Relaxed structures: P63mc BeO(10-10) on Pmna PdP2O6(210)

6 cells of BeO(10-10) on 1 of PdP2O6(210), with [0001] along [001]; the film is strained by −4.6% and −5.0% in the plane and +2.4% along its normal. The learned potential PET-MAD placed the film on the substrate, for up to three pairs of terminations. DFT then relaxed up to 6 Å on each side of the interface, with the rest of the substrate held and the rest of the film rigid, and the same atoms of each slab alone.

The interface (84 Be, 144 O, 20 P and 10 Pd atoms), relaxed in r2SCAN+rVV10:
258
Lattice="4.148 0 0 0 15.3867 0 0 0 48" pbc="T T F"
O 3.645 0.174 6.902
O 2.579 7.865 6.906
O 1.21 1.699 8.078
O 0.873 9.397 8.083
P 0.17 0.472 8.157
P 1.909 8.164 8.162
O 2.873 3.456 8.675
O 3.355 11.147 8.692
Pd 1.98 5.273 8.753
Pd 0.106 12.961 8.761
O 1.133 7.055 8.885
O 0.948 14.748 8.877
P 2.225 2.192 9.192
P 4.006 9.881 9.2
O 3.31 1.06 9.3
O 2.922 8.748 9.302
O 1.461 2.266 10.491
O 2.866 5.66 10.534
O 0.624 9.95 10.499
O 3.357 13.361 10.532
P 2.071 5.676 11.81
O 1.04 6.885 11.803
P 0.002 13.37 11.809
O 1.033 14.577 11.804
O 1.304 4.465 12.238
O 0.77 12.159 12.231
Pd 2.12 2.647 12.333
Pd 4.107 10.338 12.335
O 2.841 0.791 12.515
O 3.381 8.484 12.515
P 0 7.276 12.946
P 2.074 14.969 12.946
O 3.111 6.07 12.951
O 3.111 13.763 12.951
O 2.841 3.107 14.161
O 0.767 7.267 14.228
O 3.381 10.8 14.161
O 1.307 14.96 14.228
P 2.074 3.097 15.443
O 1.037 4.303 15.437
P 0 10.791 15.443
O 1.037 11.997 15.437
O 1.307 1.889 15.874
O 0.767 9.583 15.874
Pd 2.074 0.05 16.011
Pd 0 7.743 16.011
O 3.381 5.903 16.148
O 2.841 13.596 16.148
O 3.111 3.489 16.584
P 0 4.695 16.578
O 3.111 11.182 16.584
P 2.074 12.389 16.578
O 2.841 0.526 17.793
O 3.381 8.219 17.793
O 0.767 4.686 17.861
O 1.307 12.379 17.861
P 2.074 0.516 19.076
O 1.037 1.723 19.07
P 0 8.21 19.076
O 1.037 9.416 19.07
O 0.735 6.986 19.522
O 1.343 14.677 19.522
O 3.32 3.3 19.606
Pd 4.122 5.114 19.605
O 2.901 10.988 19.609
Pd 2.105 12.803 19.604
O 3.115 0.923 20.227
P 4.113 2.166 20.183
O 3.107 8.612 20.229
P 2.108 9.855 20.189
O 3.375 5.311 21.422
O 2.868 12.993 21.413
O 0.653 2.36 21.509
O 1.429 10.043 21.521
O 1.082 6.701 22.337
O 1.025 14.396 22.317
P 4.143 5.584 22.674
P 2.102 13.268 22.667
O 3.353 0.794 23.004
O 2.896 8.489 23.031
Pd 3.982 2.613 23.403
Pd 2.261 10.305 23.418
P 0.061 15.027 23.448
O 0.654 4.475 23.468
P 2.039 7.338 23.484
O 1.433 12.167 23.459
O 3.068 6.17 23.671
O 3.179 13.862 23.651
O 1.067 7.577 24.552
O 1.022 15.238 24.551
O 3.254 2.535 25.676
O 3.106 10.226 25.676
O 3.205 5.106 25.992
Be 0.542 7.635 26.045
O 3.174 7.652 26.041
O 3.17 12.788 25.988
Be 0.443 10.205 26.102
Be 0.563 15.328 26.074
O 3.189 15.336 26.058
Be 0.549 2.514 26.152
Be 0.521 5.113 26.204
Be 0.482 12.805 26.214
Be 2.722 3.816 26.617
Be 2.651 11.507 26.624
Be 2.709 1.227 26.662
O 1.135 3.792 26.744
Be 2.647 8.921 26.662
O 1.063 11.47 26.731
Be 2.687 14.067 26.748
O 1.125 1.269 26.794
O 1.109 6.368 26.847
Be 2.701 6.38 26.753
O 1.06 8.975 26.773
O 1.1 14.049 26.858
O 3.184 1.266 28.303
O 3.188 3.787 28.278
O 3.151 8.958 28.297
O 3.152 11.479 28.277
Be 0.619 1.242 28.369
Be 0.622 3.802 28.375
Be 0.606 6.38 28.389
O 3.175 6.369 28.366
Be 0.589 8.937 28.357
Be 0.589 11.49 28.37
Be 0.601 14.068 28.395
O 3.17 14.058 28.369
Be 2.702 2.526 29.137
Be 2.699 5.079 29.138
Be 2.688 7.663 29.141
Be 2.678 10.218 29.138
Be 2.685 12.771 29.14
Be 2.697 15.355 29.14
O 1.108 2.528 29.179
O 1.103 5.078 29.18
O 1.093 7.668 29.182
O 1.084 10.218 29.174
O 1.09 12.764 29.179
O 1.103 15.356 29.187
Be 0.61 2.525 30.734
O 3.17 2.523 30.71
Be 0.61 5.09 30.734
O 3.17 5.087 30.71
Be 0.61 7.654 30.734
O 3.17 7.652 30.71
Be 0.61 10.219 30.734
O 3.17 10.216 30.71
Be 0.61 12.783 30.734
O 3.17 12.781 30.71
Be 0.61 15.348 30.734
O 3.17 15.345 30.71
Be 2.684 1.243 31.537
Be 2.684 3.807 31.537
Be 2.684 6.372 31.537
Be 2.684 8.936 31.537
Be 2.684 11.501 31.537
Be 2.684 14.065 31.537
O 1.096 1.242 31.562
O 1.096 3.806 31.562
O 1.096 6.37 31.562
O 1.096 8.935 31.562
O 1.096 11.499 31.562
O 1.096 14.064 31.562
Be 0.61 1.243 33.117
O 3.17 1.241 33.093
Be 0.61 3.808 33.117
O 3.17 3.805 33.093
Be 0.61 6.372 33.117
O 3.17 6.37 33.093
Be 0.61 8.937 33.117
O 3.17 8.934 33.093
Be 0.61 11.501 33.117
O 3.17 11.499 33.093
Be 0.61 14.065 33.117
O 3.17 14.063 33.093
O 1.096 2.524 33.945
Be 2.684 2.525 33.92
O 1.096 5.088 33.945
Be 2.684 5.089 33.92
O 1.096 7.653 33.945
Be 2.684 7.654 33.92
O 1.096 10.217 33.945
Be 2.684 10.218 33.92
O 1.096 12.782 33.945
Be 2.684 12.783 33.92
O 1.096 15.346 33.945
Be 2.684 15.347 33.92
Be 0.61 2.525 35.501
O 3.17 2.523 35.477
Be 0.61 5.09 35.501
O 3.17 5.087 35.477
Be 0.61 7.654 35.501
O 3.17 7.652 35.477
Be 0.61 10.219 35.501
O 3.17 10.216 35.477
Be 0.61 12.783 35.501
O 3.17 12.781 35.477
Be 0.61 15.348 35.501
O 3.17 15.345 35.477
O 1.096 1.242 36.328
Be 2.684 1.243 36.303
O 1.096 3.806 36.328
Be 2.684 3.807 36.303
O 1.096 6.37 36.328
Be 2.684 6.372 36.303
O 1.096 8.935 36.328
Be 2.684 8.936 36.303
O 1.096 11.499 36.328
Be 2.684 11.501 36.303
O 1.096 14.064 36.328
Be 2.684 14.065 36.303
Be 0.617 1.242 37.894
O 3.172 1.242 37.854
Be 0.617 3.807 37.894
O 3.172 3.806 37.854
Be 0.617 6.371 37.894
O 3.172 6.371 37.854
Be 0.617 8.936 37.894
O 3.172 8.935 37.854
Be 0.617 11.5 37.894
O 3.172 11.5 37.854
Be 0.617 14.065 37.894
O 3.172 14.064 37.854
Be 2.671 2.524 38.639
Be 2.671 5.089 38.639
Be 2.671 7.653 38.639
Be 2.671 10.218 38.639
Be 2.671 12.782 38.639
Be 2.671 15.347 38.639
O 1.096 2.525 38.712
O 1.096 5.089 38.712
O 1.096 7.654 38.712
O 1.096 10.218 38.712
O 1.096 12.783 38.712
O 1.096 15.347 38.712
O 3.173 2.525 40.238
O 3.173 5.089 40.238
O 3.173 7.654 40.238
O 3.173 10.218 40.238
O 3.173 12.783 40.238
O 3.173 15.347 40.238
Be 0.613 2.525 40.362
Be 0.613 5.09 40.362
Be 0.613 7.654 40.362
Be 0.613 10.219 40.362
Be 0.613 12.783 40.362
Be 0.613 15.348 40.362
Be 2.55 1.243 40.814
Be 2.55 3.807 40.814
Be 2.55 6.372 40.814
Be 2.55 8.936 40.814
Be 2.55 11.501 40.814
Be 2.55 14.065 40.814
O 1.098 1.243 41.097
O 1.098 3.807 41.097
O 1.098 6.372 41.097
O 1.098 8.936 41.097
O 1.098 11.501 41.097
O 1.098 14.065 41.097

The strained slab of P63mc BeO(10-10) alone (84 Be and 84 O atoms), relaxed in r2SCAN+rVV10:
168
Lattice="4.148 0 0 0 15.3867 0 0 0 28.8" pbc="T T F"
O 3.177 2.532 6.81
O 3.177 5.097 6.81
O 3.177 7.661 6.81
O 3.177 10.226 6.81
O 3.177 12.79 6.81
O 3.177 15.354 6.81
Be 0.481 2.532 7.079
Be 0.481 5.097 7.079
Be 0.481 7.661 7.079
Be 0.481 10.226 7.079
Be 0.481 12.79 7.079
Be 0.481 15.355 7.079
Be 2.691 1.25 7.538
Be 2.691 3.814 7.538
Be 2.691 6.379 7.538
Be 2.691 8.943 7.538
Be 2.691 11.508 7.538
Be 2.691 14.072 7.538
O 1.1 1.25 7.662
O 1.1 3.814 7.662
O 1.1 6.379 7.662
O 1.1 8.943 7.662
O 1.1 11.508 7.662
O 1.1 14.072 7.662
O 3.173 1.25 9.201
O 3.173 3.814 9.201
O 3.173 6.379 9.201
O 3.173 8.943 9.201
O 3.173 11.508 9.201
O 3.173 14.072 9.201
Be 0.604 1.25 9.266
Be 0.604 3.814 9.266
Be 0.604 6.379 9.266
Be 0.604 8.943 9.266
Be 0.604 11.508 9.266
Be 0.604 14.072 9.266
Be 2.697 2.532 10.019
Be 2.697 5.096 10.019
Be 2.697 7.661 10.019
Be 2.697 10.225 10.019
Be 2.697 12.79 10.019
Be 2.697 15.354 10.019
O 1.101 2.532 10.059
O 1.101 5.097 10.059
O 1.101 7.661 10.059
O 1.101 10.226 10.059
O 1.101 12.79 10.059
O 1.101 15.355 10.059
Be 0.614 2.533 11.615
O 3.174 2.531 11.591
Be 0.614 5.098 11.615
O 3.174 5.095 11.591
Be 0.614 7.662 11.615
O 3.174 7.66 11.591
Be 0.614 10.226 11.615
O 3.174 10.224 11.591
Be 0.614 12.791 11.615
O 3.174 12.789 11.591
Be 0.614 15.355 11.615
O 3.174 15.353 11.591
O 1.099 1.249 12.442
Be 2.687 1.25 12.418
O 1.099 3.814 12.442
Be 2.687 3.815 12.418
O 1.099 6.378 12.442
Be 2.687 6.379 12.418
O 1.099 8.943 12.442
Be 2.687 8.944 12.418
O 1.099 11.507 12.442
Be 2.687 11.508 12.418
O 1.099 14.071 12.442
Be 2.687 14.073 12.418
O 3.174 1.249 13.974
Be 0.614 1.251 13.998
Be 0.614 3.815 13.998
O 3.174 3.813 13.974
Be 0.614 6.38 13.998
O 3.174 6.377 13.974
Be 0.614 8.944 13.998
O 3.174 8.942 13.974
Be 0.614 11.509 13.998
O 3.174 11.506 13.974
Be 0.614 14.073 13.998
O 3.174 14.071 13.974
O 1.099 2.531 14.826
Be 2.687 2.533 14.801
O 1.099 5.096 14.826
Be 2.687 5.097 14.801
O 1.099 7.66 14.826
Be 2.687 7.662 14.801
O 1.099 10.225 14.826
Be 2.687 10.226 14.801
O 1.099 12.789 14.826
Be 2.687 12.79 14.801
O 1.099 15.354 14.826
Be 2.687 15.355 14.801
Be 0.614 2.533 16.381
O 3.174 2.531 16.357
Be 0.614 5.098 16.381
O 3.174 5.095 16.357
Be 0.614 7.662 16.381
O 3.174 7.66 16.357
Be 0.614 10.226 16.381
O 3.174 10.224 16.357
Be 0.614 12.791 16.381
O 3.174 12.789 16.357
Be 0.614 15.355 16.381
O 3.174 15.353 16.357
O 1.099 1.249 17.209
Be 2.687 1.25 17.184
O 1.099 3.814 17.209
Be 2.687 3.815 17.184
O 1.099 6.378 17.209
Be 2.687 6.379 17.184
O 1.099 8.943 17.209
Be 2.687 8.944 17.184
O 1.099 11.507 17.209
Be 2.687 11.508 17.184
O 1.099 14.071 17.209
Be 2.687 14.073 17.184
O 3.176 1.249 18.734
O 3.176 3.814 18.734
O 3.176 6.378 18.734
O 3.176 8.943 18.734
O 3.176 11.507 18.734
O 3.176 14.072 18.734
Be 0.621 1.25 18.774
Be 0.621 3.815 18.774
Be 0.621 6.379 18.774
Be 0.621 8.944 18.774
Be 0.621 11.508 18.774
Be 0.621 14.072 18.774
Be 2.675 2.532 19.52
Be 2.675 5.096 19.52
Be 2.675 7.661 19.52
Be 2.675 10.225 19.52
Be 2.675 12.79 19.52
Be 2.675 15.354 19.52
O 1.1 2.532 19.593
O 1.1 5.097 19.593
O 1.1 7.661 19.593
O 1.1 10.226 19.593
O 1.1 12.79 19.593
O 1.1 15.355 19.593
O 3.177 2.533 21.119
O 3.177 5.097 21.119
O 3.177 7.661 21.119
O 3.177 10.226 21.119
O 3.177 12.79 21.119
O 3.177 15.355 21.119
Be 0.616 2.533 21.243
Be 0.616 5.098 21.243
Be 0.616 7.662 21.243
Be 0.616 10.226 21.243
Be 0.616 12.791 21.243
Be 0.616 15.355 21.243
Be 2.553 1.251 21.694
Be 2.553 3.815 21.694
Be 2.553 6.38 21.694
Be 2.553 8.944 21.694
Be 2.553 11.508 21.694
Be 2.553 14.073 21.694
O 1.101 1.251 21.978
O 1.101 3.815 21.978
O 1.101 6.38 21.978
O 1.101 8.944 21.978
O 1.101 11.508 21.978
O 1.101 14.073 21.978
